Relaxed structures: P42/mnm MgF2(100) on P4/nmm ThOTe(001)

6 cells of MgF2(100) on 5 of ThOTe(001), with [010] along [120]; the film is strained by +1.7% and +0.7% in the plane and −1.1% along its normal. The learned potential PET-MAD placed the film on the substrate, for up to three pairs of terminations. DFT then relaxed up to 6 Å on each side of the interface, with the rest of the substrate held and the rest of the film rigid, and the same atoms of each slab alone.

The interface (96 F, 48 Mg, 30 O, 30 Te and 30 Th atoms), relaxed in r2SCAN+rVV10:
234
Lattice="4.1307 8.2614 0 -8.2614 4.1307 0 0 0 56" pbc="T T F"
Te -6.199 4.131 7.301
Te -2.068 4.131 7.301
Te 2.063 4.131 7.301
Te -2.068 8.262 7.301
Te 2.063 8.262 7.301
Th -0.004 2.065 8.852
Th -4.135 6.196 8.852
Th -0.004 6.196 8.852
Th -4.135 10.326 8.852
Th -0.004 10.326 8.852
O 0 -0.001 10.093
O -2.066 2.066 10.094
O -4.131 4.13 10.093
O 0 4.13 10.093
O -6.197 6.196 10.094
O -2.066 6.196 10.094
O 2.065 6.196 10.094
O -4.131 8.261 10.093
O 0 8.261 10.093
O -2.066 10.327 10.094
Th -6.199 4.132 11.361
Th -2.068 4.132 11.361
Th 2.063 4.132 11.361
Th -2.068 8.262 11.361
Th 2.063 8.262 11.361
Te -4.131 2.065 12.829
Te 0 2.065 12.829
Te -4.131 6.196 12.829
Te 0 6.196 12.829
Te -4.131 10.327 12.829
Te -6.196 4.131 14.957
Te -2.065 4.131 14.957
Te 2.065 4.131 14.957
Te -2.065 8.261 14.957
Te 2.065 8.261 14.957
Th -4.131 2.065 16.446
Th 0 2.065 16.446
Th -4.131 6.196 16.446
Th 0 6.196 16.446
Th -4.131 10.327 16.446
O 0 0 17.726
O -2.065 2.065 17.726
O -4.131 4.131 17.726
O 0 4.131 17.726
O -6.196 6.196 17.726
O -2.065 6.196 17.726
O 2.065 6.196 17.726
O -4.131 8.261 17.726
O 0 8.261 17.726
O -2.065 10.327 17.726
Th -6.196 4.131 19.007
Th -2.065 4.131 19.007
Th 2.065 4.131 19.007
Th -2.065 8.261 19.007
Th 2.065 8.261 19.007
Te -4.131 2.065 20.496
Te 0 2.065 20.496
Te -4.131 6.196 20.496
Te 0 6.196 20.496
Te -4.131 10.327 20.496
Te -6.196 4.131 22.624
Te -2.065 4.131 22.624
Te 2.065 4.131 22.624
Te -2.065 8.261 22.624
Te 2.065 8.261 22.624
Th -4.129 2.069 24.103
Th -0.002 2.063 24.11
Th -4.128 6.199 24.117
Th -0.002 6.194 24.105
Th -4.131 10.325 24.116
O -2.077 2.067 25.387
O -4.126 4.131 25.387
O -0.005 4.127 25.391
O -6.203 6.197 25.382
O -2.052 6.196 25.385
O 2.05 6.192 25.382
O -4.129 8.262 25.365
O 0.001 8.264 25.398
O 4.126 8.261 25.37
O -2.049 10.329 25.378
Th -6.197 4.13 26.642
Th 2.059 4.131 26.647
Th -2.058 8.263 26.649
Th -2.062 4.128 26.66
Th 2.061 8.261 26.651
Te -0.015 2.035 28.226
Te -4.13 6.222 28.198
Te -4.123 10.318 28.182
Te -4.136 2.088 28.259
Te 0.008 6.189 28.264
F 1.298 2.974 31.087
F -1.527 4.265 31.095
F 0.544 8.362 31.142
F -2.243 9.735 31.138
F 3.257 6.992 31.18
F -4.353 5.492 31.275
Mg 0.14 4.156 32.046
Mg -0.557 9.643 32.037
Mg -2.622 5.488 32.077
Mg -5.364 6.891 32.099
Mg 2.192 8.274 32.097
Mg -3.318 11.011 32.076
F -0.064 0.294 32.89
F -2.83 1.67 32.888
F -5.585 3.031 32.888
F 1.985 4.408 32.928
F -0.762 5.787 32.894
F -3.493 7.187 32.855
F -0.444 2.979 33.492
F -3.18 4.359 33.547
F -5.961 5.751 33.545
F 1.622 7.119 33.542
F -1.125 8.492 33.509
F -3.89 9.869 33.532
Mg 0.505 1.445 34.374
Mg -2.245 2.816 34.372
Mg -5.002 4.192 34.363
Mg 2.569 5.569 34.385
Mg -0.185 6.949 34.37
Mg -2.929 8.329 34.361
F -1.289 1.291 35.244
F -4.043 2.667 35.249
F -6.799 4.044 35.247
F -1.982 6.8 35.24
F -4.722 8.171 35.248
F 0.773 5.43 35.259
F 1.119 2.677 35.78
F -1.626 4.047 35.779
F -4.386 5.425 35.778
F 3.188 6.803 35.784
F 0.433 8.182 35.779
F -2.318 9.558 35.776
Mg 0.159 4.188 36.661
Mg -2.595 5.565 36.661
Mg -5.349 6.942 36.661
Mg 2.224 8.319 36.661
Mg -0.53 9.696 36.661
Mg -3.283 11.073 36.661
F -0.122 0.18 37.553
F -2.876 1.557 37.553
F -5.63 2.934 37.553
F 1.943 4.31 37.553
F -0.811 5.687 37.553
F -3.565 7.064 37.553
F -0.467 2.933 38.037
F -3.221 4.31 38.037
F -5.974 5.687 38.037
F 1.599 7.064 38.037
F -1.155 8.441 38.037
F -3.909 9.818 38.037
Mg 0.503 1.434 38.929
Mg -2.251 2.811 38.929
Mg -5.005 4.188 38.929
Mg 2.568 5.565 38.929
Mg -0.185 6.942 38.929
Mg -2.939 8.319 38.929
F -1.281 1.311 39.82
F -4.035 2.688 39.82
F -6.789 4.065 39.82
F 0.784 5.442 39.82
F -1.969 6.819 39.82
F -4.723 8.196 39.82
F 1.128 2.688 40.305
F -1.626 4.065 40.305
F -4.38 5.442 40.305
F 3.193 6.819 40.305
F 0.439 8.196 40.305
F -2.314 9.573 40.305
Mg 0.159 4.188 41.196
Mg -2.595 5.565 41.196
Mg -5.349 6.942 41.196
Mg 2.224 8.319 41.196
Mg -0.53 9.696 41.196
Mg -3.283 11.073 41.196
F -0.122 0.18 42.088
F -2.876 1.557 42.088
F -5.63 2.934 42.088
F 1.943 4.31 42.088
F -0.811 5.687 42.088
F -3.565 7.064 42.088
F -0.467 2.933 42.572
F -3.221 4.31 42.572
F -5.974 5.687 42.572
F 1.599 7.064 42.572
F -1.155 8.441 42.572
F -3.909 9.818 42.572
Mg 0.503 1.434 43.463
Mg -2.251 2.811 43.463
Mg -5.005 4.188 43.463
Mg 2.568 5.565 43.463
Mg -0.185 6.942 43.463
Mg -2.939 8.319 43.463
F -1.284 1.303 44.356
F -4.037 2.68 44.356
F -6.791 4.057 44.356
F 0.782 5.434 44.356
F -1.972 6.81 44.356
F -4.726 8.187 44.356
F 1.123 2.673 44.864
F -1.631 4.05 44.864
F -4.384 5.427 44.864
F 3.189 6.804 44.864
F 0.435 8.181 44.864
F -2.319 9.558 44.864
Mg 0.159 4.188 45.748
Mg -2.594 5.565 45.748
Mg -5.348 6.941 45.748
Mg 2.225 8.318 45.748
Mg -0.529 9.695 45.748
Mg -3.283 11.072 45.748
F -0.107 0.21 46.624
F -2.861 1.587 46.624
F -5.615 2.964 46.624
F 1.958 4.341 46.624
F -0.796 5.718 46.624
F -3.549 7.094 46.624
F -0.423 3.021 47.215
F -3.177 4.398 47.215
F -5.931 5.775 47.215
F 1.642 7.152 47.215
F -1.112 8.529 47.215
F -3.866 9.906 47.215
Mg 0.476 1.377 48.064
Mg -2.278 2.754 48.064
Mg -5.032 4.131 48.064
Mg 2.542 5.508 48.064
Mg -0.212 6.885 48.064
Mg -2.966 8.262 48.064
F -1.163 1.542 49.035
F -3.917 2.918 49.035
F -6.67 4.295 49.035
F 0.903 5.672 49.035
F -1.851 7.049 49.035
F -4.605 8.426 49.035

The strained slab of P42/mnm MgF2(100) alone (96 F and 48 Mg atoms), relaxed in r2SCAN+rVV10:
144
Lattice="4.1307 8.2614 0 -8.2614 4.1307 0 0 0 32" pbc="T T F"
F 1.233 2.873 7.049
F -1.521 4.249 7.049
F -4.275 5.626 7.049
F 3.298 7.003 7.049
F 0.544 8.38 7.049
F -2.209 9.757 7.049
Mg 0.125 4.1 7.999
Mg -2.628 5.477 7.999
Mg -5.382 6.854 7.999
Mg 2.191 8.231 7.999
Mg -0.563 9.608 7.999
Mg -3.317 10.985 7.999
F -0.083 0.24 8.847
F -2.837 1.617 8.847
F -5.591 2.994 8.847
F 1.982 4.371 8.847
F -0.772 5.748 8.847
F -3.526 7.125 8.847
F -0.457 2.937 9.442
F -3.21 4.314 9.442
F -5.964 5.691 9.442
F 1.609 7.067 9.443
F -1.145 8.444 9.442
F -3.899 9.821 9.443
Mg 0.499 1.406 10.309
Mg -2.254 2.783 10.309
Mg -5.008 4.16 10.309
Mg 2.565 5.537 10.309
Mg -0.189 6.914 10.309
Mg -2.943 8.291 10.309
F -1.29 1.269 11.197
F -4.044 2.646 11.197
F -6.798 4.023 11.197
F 0.775 5.4 11.197
F -1.979 6.777 11.197
F -4.732 8.154 11.197
F 1.12 2.65 11.707
F -1.633 4.027 11.707
F -4.387 5.403 11.707
F 3.186 6.78 11.707
F 0.432 8.157 11.707
F -2.322 9.534 11.707
Mg 0.153 4.157 12.6
Mg -2.601 5.534 12.6
Mg -5.355 6.911 12.6
Mg 2.218 8.288 12.6
Mg -0.535 9.665 12.6
Mg -3.289 11.042 12.6
F -0.128 0.149 13.491
F -2.882 1.526 13.491
F -5.636 2.903 13.491
F 1.937 4.28 13.491
F -0.817 5.657 13.491
F -3.571 7.034 13.491
F -0.472 2.903 13.975
F -3.226 4.28 13.975
F -5.98 5.657 13.975
F 1.593 7.034 13.975
F -1.161 8.41 13.975
F -3.915 9.787 13.975
Mg 0.497 1.403 14.867
Mg -2.257 2.78 14.867
Mg -5.01 4.157 14.867
Mg 2.563 5.534 14.867
Mg -0.191 6.911 14.867
Mg -2.945 8.288 14.867
F -1.287 1.28 15.758
F -4.041 2.657 15.758
F -6.794 4.034 15.758
F 0.779 5.411 15.758
F -1.975 6.788 15.758
F -4.729 8.165 15.758
F 1.122 2.657 16.243
F -1.632 4.034 16.243
F -4.386 5.411 16.243
F 3.187 6.788 16.243
F 0.433 8.165 16.243
F -2.32 9.542 16.243
Mg 0.153 4.157 17.134
Mg -2.601 5.534 17.134
Mg -5.355 6.911 17.134
Mg 2.218 8.288 17.134
Mg -0.535 9.665 17.134
Mg -3.289 11.042 17.134
F -0.128 0.149 18.026
F -2.882 1.526 18.026
F -5.636 2.903 18.026
F 1.937 4.28 18.026
F -0.817 5.657 18.026
F -3.571 7.034 18.026
F -0.472 2.903 18.51
F -3.226 4.28 18.51
F -5.98 5.657 18.51
F 1.593 7.034 18.51
F -1.161 8.41 18.51
F -3.915 9.787 18.51
Mg 0.497 1.403 19.401
Mg -2.257 2.78 19.401
Mg -5.01 4.157 19.401
Mg 2.563 5.534 19.401
Mg -0.191 6.911 19.401
Mg -2.945 8.288 19.401
F -1.29 1.272 20.294
F -4.043 2.649 20.294
F -6.797 4.026 20.294
F 0.776 5.403 20.294
F -1.978 6.78 20.294
F -4.732 8.157 20.294
F 1.117 2.643 20.802
F -1.636 4.02 20.802
F -4.39 5.397 20.802
F 3.183 6.774 20.802
F 0.429 8.15 20.802
F -2.325 9.527 20.802
Mg 0.154 4.157 21.686
Mg -2.6 5.534 21.686
Mg -5.354 6.911 21.686
Mg 2.219 8.288 21.686
Mg -0.535 9.665 21.686
Mg -3.289 11.041 21.686
F -0.113 0.179 22.562
F -2.867 1.556 22.562
F -5.621 2.933 22.562
F 1.952 4.31 22.562
F -0.801 5.687 22.562
F -3.555 7.064 22.562
F -0.429 2.991 23.153
F -3.183 4.368 23.153
F -5.937 5.745 23.153
F 1.636 7.121 23.153
F -1.118 8.498 23.153
F -3.872 9.875 23.153
Mg 0.47 1.346 24.002
Mg -2.283 2.723 24.002
Mg -5.037 4.1 24.002
Mg 2.536 5.477 24.002
Mg -0.218 6.854 24.002
Mg -2.972 8.231 24.002
F -1.168 1.511 24.973
F -3.922 2.888 24.973
F -6.676 4.265 24.973
F 0.897 5.641 24.973
F -1.857 7.018 24.973
F -4.611 8.395 24.973
